Relaxed surfaces of TaTbPr2N4 (C2/c)

Miller indices refer to the conventional cell with roughly a = 12.1 Å, b = 6.8 Å, c = 5.8 Å, beta = 109.0°. A slab's termination, or an adsorbate's site, needn't be the most stable one. Unless it was free, the lattice is the bulk crystal's, which may come from another functional.

A (20-1) slab (16 N, 8 Pr, 4 Ta and 4 Tb atoms), relaxed in RPBE with the first 16 atoms held:
32
Lattice="6.9573 0 0 -3.4787 7.0504 0 0 0 23.4555" pbc="T T F"
N -0.778 4.143 10.238
Pr 0.833 6.062 10.449
N 2.42 1.008 10.518
Ta 0.98 2.524 10.499
Tb 4.407 2.524 10.499
N 2.42 4.041 10.479
Pr -2.646 6.037 10.548
N 6.18 0.906 10.759
N 0.778 2.46 12.697
N 4.537 2.358 12.938
Pr -0.833 4.379 12.907
Tb 2.55 0.841 12.957
Ta 5.977 0.841 12.957
Pr 2.646 4.354 13.007
N 1.059 6.375 12.976
N -2.701 6.273 13.217
N 0.627 5.646 7.912
Pr 2.632 0.638 7.979
N 4.57 2.711 8.019
N -2.42 5.723 8.047
Pr 6.135 0.793 8.109
Tb 2.558 4.189 8.087
Ta -0.954 4.293 8.286
N 0.83 2.539 8.356
N 6.127 0.826 15.1
Ta -2.525 6.123 15.17
Pr 0.822 2.573 15.346
N 2.387 0.655 15.436
N -1.058 4.693 15.409
Tb 0.92 6.227 15.368
Pr 4.325 2.728 15.477
N 2.851 4.77 15.544

A (20-1) slab with N added as an adsorbate (17 N, 8 Pr, 4 Ta and 4 Tb atoms), relaxed in RPBE with the first 16 atoms held:
33
Lattice="6.9573 0 0 -3.4787 7.0504 0 0 0 23.4555" pbc="T T F"
Pr 2.632 0.638 6.729
N 0.627 5.646 6.662
N 4.57 2.711 6.769
Tb 2.558 4.189 6.837
N -2.42 5.723 6.797
Pr 6.135 0.793 6.859
Ta -0.954 4.293 7.036
N 0.83 2.539 7.106
N -0.778 4.143 8.988
Ta 0.98 2.524 9.249
Tb 4.407 2.524 9.249
N 2.42 4.041 9.229
Pr 0.833 6.062 9.199
N 2.42 1.008 9.268
Pr -2.646 6.037 9.298
N 6.18 0.906 9.509
N 0.75 2.393 11.64
Pr -0.764 4.339 11.58
Tb 2.594 0.856 11.671
Ta 5.922 0.929 11.786
N 4.5 2.407 11.755
Pr 2.652 4.337 11.819
N 1.053 6.356 11.831
N -2.57 6.213 11.932
N 5.957 0.89 13.815
Ta -2.261 6.077 13.899
N -0.932 4.628 14.054
N 2.489 0.608 14.206
Tb 0.969 6.173 14.162
Pr 0.739 2.435 14.262
Pr 4.251 2.734 14.281
N 3.18 5.019 14.507
N 2.189 4.148 14.711

A (20-1) slab with N added as an adsorbate (17 N, 8 Pr, 4 Ta and 4 Tb atoms), relaxed in RPBE with the first 16 atoms held:
33
Lattice="6.9573 0 0 -3.4787 7.0504 0 0 0 23.4555" pbc="T T F"
Pr 2.632 0.638 6.729
N 0.627 5.646 6.662
N 4.57 2.711 6.769
Tb 2.558 4.189 6.837
N -2.42 5.723 6.797
Pr 6.135 0.793 6.859
Ta -0.954 4.293 7.036
N 0.83 2.539 7.106
N -0.778 4.143 8.988
Ta 0.98 2.524 9.249
Tb 4.407 2.524 9.249
N 2.42 4.041 9.229
Pr 0.833 6.062 9.199
N 2.42 1.008 9.268
Pr -2.646 6.037 9.298
N 6.18 0.906 9.509
N 0.818 2.57 11.304
Ta 5.908 0.846 11.638
N 4.506 2.365 11.587
Tb 2.548 0.901 11.755
N 1.026 6.411 11.843
Pr -0.801 4.322 11.935
N -2.767 6.314 11.902
Pr 2.658 4.241 12.064
N 6.26 1.022 13.619
Ta -2.686 6.542 14.042
N 4.691 4.432 14.14
N 2.401 0.496 14.217
N 1.175 4.227 14.202
Tb 1.027 6.582 14.316
Pr -0.508 2.861 14.983
N 3.021 6.29 15.642
Pr 3.01 4.105 15.751

A (20-1) slab (16 N, 8 Pr, 4 Ta and 4 Tb atoms), relaxed in RPBE with the first 16 atoms held:
32
Lattice="6.9573 0 0 -3.4787 7.0504 0 0 0 23.4555" pbc="T T F"
Pr 2.632 0.638 6.729
N 0.627 5.646 6.662
N 4.57 2.711 6.769
Tb 2.558 4.189 6.837
N -2.42 5.723 6.797
Pr 6.135 0.793 6.859
Ta -0.954 4.293 7.036
N 0.83 2.539 7.106
N -0.778 4.143 8.988
Ta 0.98 2.524 9.249
Tb 4.407 2.524 9.249
N 2.42 4.041 9.229
Pr 0.833 6.062 9.199
N 2.42 1.008 9.268
Pr -2.646 6.037 9.298
N 6.18 0.906 9.509
N 0.762 2.411 11.624
Pr -0.802 4.359 11.627
Tb 2.609 0.855 11.704
Pr 2.622 4.315 11.725
Ta 5.976 0.888 11.751
N 4.527 2.381 11.773
N 1.046 6.377 11.839
N -2.649 6.239 11.922
N 6.16 0.794 13.868
Ta -2.514 6.117 13.876
Pr 0.84 2.535 14.144
N -1.044 4.676 14.129
Tb 0.93 6.214 14.144
N 2.397 0.634 14.182
Pr 4.345 2.751 14.274
N 2.875 4.753 14.27

A (221) slab (24 N, 12 Pr, 6 Ta and 6 Tb atoms), relaxed in RPBE:
48
Lattice="7.0606 0 0 -0.0925 13.7991 0 0 0 21.1245" pbc="T T F"
N 0.807 0.843 7.921
N 1.041 4.617 7.993
Pr 6.056 2.537 8.098
Tb 2.506 2.597 8.082
N 4.023 4.593 8.101
Pr 6.036 6.073 8.075
N 1.121 7.788 8.115
Pr 5.988 9.449 8.083
N 1.036 10.872 8.077
Pr 5.955 12.884 8.112
N 3.963 7.772 8.191
Tb 2.479 12.821 8.186
N 4.237 0.799 8.336
Ta 2.51 6.048 8.392
N 4.058 11.017 8.397
Ta 2.446 9.423 8.484
N 2.521 6.005 10.408
Pr 0.721 0.772 10.509
Ta 4.137 0.844 10.517
N 2.693 2.374 10.482
Pr 0.731 4.206 10.505
Tb 4.212 4.247 10.507
N 2.593 9.549 10.513
N 2.696 12.957 10.529
N 5.838 2.438 10.611
Tb 4.218 7.739 10.618
Pr 0.639 7.78 10.619
N 5.738 9.612 10.642
Ta 4.293 11.143 10.608
Pr 0.649 11.215 10.615
N 5.643 12.829 10.596
N 5.91 5.982 10.717
Ta 5.984 2.564 12.64
N 4.373 0.97 12.728
Ta 5.92 5.939 12.733
N 4.194 11.188 12.788
N 4.467 4.214 12.933
Tb 5.859 12.965 12.939
N 0.334 1.115 13.047
Pr 2.442 2.537 13.042
N 0.249 4.198 13.01
Pr 2.394 5.914 13.05
N 4.408 7.394 13.023
Pr 2.374 9.45 13.026
Tb 5.925 9.389 13.043
Pr 2.383 12.901 13.012
N 0.329 7.37 13.131
N 0.563 11.144 13.203

A (221) slab with N added as an adsorbate (25 N, 12 Pr, 6 Ta and 6 Tb atoms), relaxed in RPBE with the first 30 atoms held:
49
Lattice="7.0606 0 0 -0.0925 13.7991 0 0 0 21.1245" pbc="T T F"
N 0.807 0.843 6.671
N 1.041 4.617 6.743
Pr 6.056 2.537 6.848
Tb 2.506 2.597 6.832
Pr 6.036 6.073 6.825
Pr 5.988 9.449 6.833
N 1.036 10.872 6.827
N 4.023 4.593 6.851
N 1.121 7.788 6.865
N 3.963 7.772 6.941
Tb 2.479 12.821 6.936
Pr 5.955 12.884 6.862
N 4.237 0.799 7.086
Ta 2.51 6.048 7.142
N 4.058 11.017 7.147
Ta 2.446 9.423 7.234
N 2.693 2.374 9.232
N 2.521 6.005 9.158
Pr 0.721 0.772 9.259
Ta 4.137 0.844 9.267
Pr 0.731 4.206 9.255
Tb 4.212 4.247 9.257
N 2.593 9.549 9.263
N 5.643 12.829 9.346
N 2.696 12.957 9.279
Tb 4.218 7.739 9.368
Pr 0.639 7.78 9.369
N 5.738 9.612 9.392
Ta 4.293 11.143 9.358
Pr 0.649 11.215 9.365
N 5.84 2.44 9.372
N 5.909 5.981 9.471
N 4.194 11.174 11.346
Ta 6.005 2.575 11.399
N 4.36 0.947 11.474
Ta 5.912 5.935 11.482
N 4.488 4.221 11.678
N 0.346 1.065 11.803
Pr 2.45 2.54 11.793
N 0.257 4.188 11.777
Pr 2.393 5.908 11.785
N 4.418 7.385 11.78
Tb 5.835 12.966 11.755
N 0.346 7.442 11.881
Pr 2.341 9.439 11.9
Tb 5.881 9.388 11.877
N 0.551 11.128 11.902
Pr 2.371 12.895 11.853
N 4.166 11.128 12.735

A (221) slab with N added as an adsorbate (25 N, 12 Pr, 6 Ta and 6 Tb atoms), relaxed in RPBE with the first 30 atoms held:
49
Lattice="7.0606 0 0 -0.0925 13.7991 0 0 0 21.1245" pbc="T T F"
N 0.807 0.843 6.671
N 1.041 4.617 6.743
Pr 6.056 2.537 6.848
Tb 2.506 2.597 6.832
Pr 6.036 6.073 6.825
Pr 5.988 9.449 6.833
N 1.036 10.872 6.827
N 4.023 4.593 6.851
N 1.121 7.788 6.865
N 3.963 7.772 6.941
Tb 2.479 12.821 6.936
Pr 5.955 12.884 6.862
N 4.237 0.799 7.086
Ta 2.51 6.048 7.142
N 4.058 11.017 7.147
Ta 2.446 9.423 7.234
N 2.693 2.374 9.232
N 2.521 6.005 9.158
Pr 0.721 0.772 9.259
Ta 4.137 0.844 9.267
Pr 0.731 4.206 9.255
Tb 4.212 4.247 9.257
N 2.593 9.549 9.263
N 5.643 12.829 9.346
N 2.696 12.957 9.279
Tb 4.218 7.739 9.368
Pr 0.639 7.78 9.369
N 5.738 9.612 9.392
Ta 4.293 11.143 9.358
Pr 0.649 11.215 9.365
N 5.816 2.467 9.349
N 5.912 6.003 9.451
N 4.266 0.871 11.387
Ta 5.9 2.792 11.426
Ta 5.949 6.033 11.477
N 4.301 11.128 11.528
N 4.37 4.178 11.693
Tb 5.935 12.949 11.676
Pr 2.463 2.454 11.79
N 0.177 4.333 11.775
Pr 2.386 5.881 11.778
N 4.393 7.401 11.797
Pr 2.379 9.358 11.766
Tb 5.927 9.409 11.795
N 0.338 7.414 11.868
N 0.592 11.019 11.904
Pr 2.51 12.754 11.871
N 0.066 1.403 11.998
N 0.959 0.477 12.297
